Relaxed structures: Fm-3m Th(110) on Fm-3m Cu(110)

1 cell of Th(110) on 2 of Cu(110), with [1-10] along [001]; the film is strained by +0.5% and +0.5% in the plane and +0.7% along its normal. The learned potential PET-MAD placed the film on the substrate, for up to three pairs of terminations. DFT then relaxed up to 6 Å on each side of the interface, with the rest of the substrate held and the rest of the film rigid, and the same atoms of each slab alone.

The interface (Cu20Th7), relaxed in r2SCAN+rVV10:
27
Lattice="0 3.5694 0 -5.0479 0 0 0 0 36" pbc="T T F"
Cu -3.782 1.783 6.56
Cu -1.258 1.783 6.56
Cu -5.044 3.568 7.695
Cu -2.52 3.568 7.695
Cu -3.781 1.785 8.992
Cu -1.257 1.785 8.992
Cu -5.046 0 10.227
Cu -2.523 0 10.227
Cu -3.786 1.785 11.466
Cu -1.262 1.785 11.466
Cu -2.527 3.567 12.727
Cu 0 3.566 12.726
Cu -3.788 1.779 13.984
Cu -1.265 1.779 13.97
Cu -2.527 3.561 15.227
Cu -0.004 3.561 15.226
Cu -3.79 1.772 16.504
Cu -1.266 1.774 16.505
Cu -4.993 3.555 17.718
Cu -2.588 3.555 17.721
Th -1.263 1.758 19.537
Th -3.788 3.52 21.085
Th -1.265 1.742 22.991
Th -3.789 3.505 24.733
Th -1.266 1.734 26.425
Th -3.786 3.526 28.147
Th -1.262 1.748 29.732

The strained slab of Fm-3m Th(110) alone (Th7), relaxed in r2SCAN+rVV10:
7
Lattice="0 3.5694 0 -5.0479 0 0 0 0 23.04" pbc="T T F"
Th -1.274 1.325 6.297
Th -3.798 3.098 7.908
Th -1.274 1.274 9.755
Th -3.798 3.097 11.518
Th -1.275 1.325 13.21
Th -3.795 3.117 14.932
Th -1.271 1.339 16.517
